Relaxed point defects in Mo2GaB2 (I-4m2)

Each is one defect in a periodic cell, named by the atoms that it adds and removes. Nearby atoms may have rearranged, and its site needn't be the most stable one. Unless it was free, the lattice is the bulk crystal's, which may come from another functional.

One Ga vacancy (B36Ga17Mo36), relaxed in r2SCAN:
89
Lattice="9.474 0 0 -4.737 -4.737 11.1011 0 -18.948 22.2021" pbc="T T T"
Mo 1.577 -1.575 3.287
Mo 4.737 -1.576 3.322
Mo 7.897 -1.575 3.287
Ga 0 -3.12 4.86
Ga 3.125 -3.124 4.909
Ga 6.349 -3.124 4.909
Ga 1.551 -4.737 6.213
Ga 4.737 -4.737 6.201
Ga 7.923 -4.737 6.213
Mo 0 -6.321 7.804
Mo 3.142 -6.327 7.77
Mo 6.332 -6.327 7.77
B -1.578 -4.737 8.521
B 1.578 -4.737 8.521
B 4.737 -4.737 8.503
B 0 -7.878 9.525
B 3.158 -7.895 9.481
B 6.316 -7.895 9.481
B -3.164 -4.737 9.463
B 0 -4.737 9.491
B 3.164 -4.737 9.463
Mo -1.589 -6.313 10.239
Mo 1.589 -6.313 10.239
Mo 4.737 -6.316 10.222
Mo 0 -7.891 11.983
Mo 3.158 -7.898 11.967
Mo 6.316 -7.898 11.967
B 1.578 -9.474 12.738
B 4.737 -9.474 12.722
B 7.896 -9.474 12.738
B -1.583 -6.317 12.721
B 1.583 -6.317 12.721
B 4.737 -6.304 12.719
B 1.582 -11.056 13.692
B 4.737 -11.058 13.669
B 7.892 -11.056 13.692
B -1.582 -7.892 13.692
B 1.582 -7.892 13.692
B 4.737 -7.89 13.669
Mo 0 -9.474 14.437
Mo 3.161 -9.474 14.427
Mo 6.313 -9.474 14.427
Ga -1.612 -11.087 16.01
Ga 1.612 -11.087 16.01
Ga 4.737 -11.091 15.961
Ga 3.318 -12.789 17.25
Ga 6.156 -12.789 17.25
Ga 0 -12.659 17.315
Mo -1.59 -14.211 18.896
Mo 1.59 -14.211 18.896
Mo 4.737 -14.211 18.998
B 0 -15.787 19.617
B 3.158 -15.793 19.634
B 6.316 -15.793 19.634
B -3.158 -12.629 19.634
B 0 -12.635 19.617
B 3.158 -12.629 19.634
B -1.579 -15.79 20.582
B 1.579 -15.79 20.582
B 4.737 -15.807 20.627
Mo 0 -17.369 21.323
Mo 3.148 -17.372 21.34
Mo 6.326 -17.372 21.34
Mo 0 -14.211 21.336
Mo -3.147 -14.211 21.362
Mo 3.147 -14.211 21.362
Mo 1.57 -18.948 23.065
Mo 4.737 -18.948 23.069
Mo 7.904 -18.948 23.065
Mo -1.579 -15.787 23.068
Mo 1.579 -15.787 23.068
Mo 4.737 -15.794 23.084
B 0 -17.381 23.82
B 3.154 -17.368 23.822
B 6.32 -17.368 23.822
B 3.152 -18.948 24.771
B 6.322 -18.948 24.771
B 0 -18.948 24.856
Mo -1.577 -17.373 25.489
Mo 1.577 -17.373 25.489
Mo 4.737 -17.372 25.525
Ga -3.12 -18.948 27.065
Ga 3.12 -18.948 27.065
Ga 4.737 -20.5 28.416
Ga -1.419 -20.37 28.351
Ga 1.419 -20.37 28.351
Mo -3.142 -22.095 29.972
Mo 0 -22.101 30.006
Mo 3.142 -22.095 29.972
